Relaxed point defects in SmOH (F-43m)

Each is one defect in a periodic cell, named by the atoms that it adds and removes. Nearby atoms may have rearranged, and its site needn't be the most stable one. Unless it was free, the lattice is the bulk crystal's, which may come from another functional.

One O vacancy (H20O19Sm20), relaxed in r2SCAN:
59
Lattice="-2.7185 5.4371 8.1556 8.1556 5.4371 2.7185 2.7185 5.4371 -8.1556" pbc="T T T"
H 1.364 4.083 -4.085
H 4.082 6.801 -4.134
H 6.789 9.51 -4.083
O 9.499 9.498 -4.098
Sm 2.725 5.451 -2.744
Sm 5.434 8.162 -2.729
Sm 8.166 10.868 -2.722
O 1.379 4.094 -1.375
H 4.097 4.1 -1.391
H 1.358 6.796 -1.359
O 4.071 6.809 -1.369
H 6.796 6.807 -1.359
O 1.341 9.504 -1.361
H 4.073 9.52 -1.352
O 6.796 9.515 -1.359
H 6.796 12.222 -1.359
O 9.502 12.25 -1.357
Sm 2.769 2.776 -0.055
Sm 0.003 5.43 0.002
Sm 5.432 5.447 -0.018
Sm 2.716 8.162 0.003
Sm 8.159 8.162 0.01
Sm 5.427 10.868 0.003
Sm 8.137 13.582 0.005
O 4.079 4.088 1.341
O 6.794 6.78 1.346
H 1.359 4.03 1.359
O 1.359 6.796 1.359
H 4.078 6.796 1.358
O 4.094 9.498 1.379
H 6.804 9.51 1.364
H 1.359 9.562 1.359
H 4.022 12.228 1.355
O 6.786 12.221 1.366
Sm 2.715 5.43 2.716
Sm 5.463 8.141 2.725
Sm 0.002 8.162 2.715
Sm 5.412 13.578 2.712
Sm -0.05 2.776 2.773
Sm 2.773 10.816 2.769
O 1.339 4.094 4.094
O -1.353 6.809 4.088
H 1.36 6.796 4.078
O 4.088 6.784 4.071
H 6.852 6.791 4.082
O 1.377 9.504 4.079
H 4.109 9.493 4.097
O 6.795 9.525 4.096
O 4.08 12.217 4.091
H 6.796 12.233 4.079
Sm 2.737 8.145 5.432
Sm -0.006 5.451 5.463
Sm 5.442 10.884 5.455
O 1.372 6.813 6.794
O 4.078 9.515 6.796
H 6.777 9.537 6.828
H -1.363 6.801 6.852
H 4.046 9.493 9.496
Sm 5.382 10.816 10.824
